Relaxed structures: Fm-3m MgSe(100) on Pnma Ba3GeO(010)

4 cells of MgSe(100) on 1 of Ba3GeO(010), with [01-1] along [001]; the film is strained by −1.6% and −2.6% in the plane and +1.4% along its normal. The learned potential PET-MAD placed the film on the substrate, for up to three pairs of terminations. DFT then relaxed up to 6 Å on each side of the interface, with the rest of the substrate held and the rest of the film rigid, and the same atoms of each slab alone.

The strained slab of Fm-3m MgSe(100) alone (28 Mg and 28 Se atoms), relaxed in r2SCAN+rVV10:
56
Lattice="7.5074 0 0 0 7.5859 0 0 0 30.24" pbc="T T F"
Se 1.228 1.816 6.723
Se 4.982 1.815 6.723
Se 1.228 5.608 6.723
Se 4.982 5.609 6.723
Mg 3.105 3.712 6.978
Mg 6.859 3.712 6.979
Mg 3.105 7.505 6.979
Mg 6.859 7.505 6.978
Mg 1.228 1.816 9.514
Mg 4.982 1.816 9.515
Mg 1.228 5.609 9.515
Mg 4.982 5.609 9.514
Se 3.105 3.712 9.618
Se 6.859 3.712 9.618
Se 3.105 7.505 9.618
Se 6.859 7.505 9.618
Se 1.23 1.817 12.356
Se 4.984 1.817 12.356
Mg 3.107 3.713 12.356
Mg 6.86 3.713 12.356
Se 1.23 5.61 12.356
Se 4.984 5.61 12.356
Mg 3.107 7.506 12.356
Mg 6.86 7.506 12.356
Mg 1.23 1.817 15.12
Mg 4.984 1.817 15.12
Se 3.107 3.713 15.12
Se 6.86 3.713 15.12
Mg 1.23 5.61 15.12
Mg 4.984 5.61 15.12
Se 3.107 7.506 15.12
Se 6.86 7.506 15.12
Se 1.23 1.817 17.885
Se 4.984 1.817 17.885
Mg 3.107 3.713 17.885
Mg 6.86 3.713 17.885
Se 1.23 5.61 17.885
Se 4.984 5.61 17.885
Mg 3.107 7.506 17.885
Mg 6.86 7.506 17.885
Se 3.106 3.711 20.606
Se 6.86 3.711 20.606
Se 3.106 7.503 20.606
Se 6.86 7.503 20.606
Mg 1.23 1.817 20.725
Mg 4.984 1.817 20.725
Mg 1.23 5.609 20.725
Mg 4.984 5.609 20.725
Mg 3.103 3.711 23.258
Mg 6.857 3.711 23.258
Mg 3.103 7.504 23.258
Mg 6.857 7.504 23.258
Se 1.228 1.813 23.489
Se 4.981 1.813 23.489
Se 1.228 5.606 23.489
Se 4.981 5.606 23.489
